Relaxed surfaces of HfNi (Pmma)

Miller indices refer to the conventional cell with roughly a = 4.2 Å, b = 3.0 Å, c = 4.9 Å. A slab's termination, or an adsorbate's site, needn't be the most stable one. Unless it was free, the lattice is the bulk crystal's, which may come from another functional.

A (001) slab (6 Hf and 6 Ni atoms), relaxed in r2SCAN with the first 4 atoms held:
12
Lattice="3.1 0 0 0 4.2347 0 0 0 27.2502" pbc="T T F"
Hf 0 1.059 12.345
Ni 1.55 3.176 12.772
Ni 1.55 1.059 14.478
Hf 0 3.176 14.905
Hf 0 1.059 7.511
Ni 1.55 3.176 7.956
Ni 1.55 1.059 9.599
Hf 0 3.176 10.062
Hf 0 1.059 17.188
Ni 1.55 3.176 17.652
Ni 1.55 1.059 19.294
Hf 0 3.176 19.739

A (111) slab (14 Hf and 14 Ni atoms), relaxed in r2SCAN with the first 12 atoms held:
28
Lattice="5.2482 0 0 1.8312 5.4524 0 0 0 28.6643" pbc="T T F"
Ni 3.478 0.471 11.945
Hf 0.854 0.851 12.141
Hf 4.394 3.454 12.078
Ni 1.77 3.834 12.274
Ni 3.478 4.776 14.168
Hf 2.563 2.307 14.3
Hf 6.102 5.156 14.364
Ni 5.187 2.686 14.496
Ni 1.647 3.629 16.391
Hf 0.732 1.159 16.523
Hf 4.271 4.008 16.587
Ni 3.356 1.538 16.719
Hf 0.973 0.582 7.554
Hf 4.499 3.333 7.74
Ni 3.584 0.665 7.942
Ni 1.869 3.197 7.89
Ni 5.394 1.734 9.629
Ni 3.657 5.023 9.801
Hf 6.317 4.656 9.879
Hf 2.749 1.987 9.957
Hf 4.085 0.023 18.707
Hf 2.348 2.806 18.785
Ni 5.008 2.439 18.863
Ni 1.44 0.276 19.035
Ni 3.25 1.345 20.722
Ni 1.548 4.265 20.774
Hf 4.166 4.129 20.924
Hf 0.613 1.428 21.11
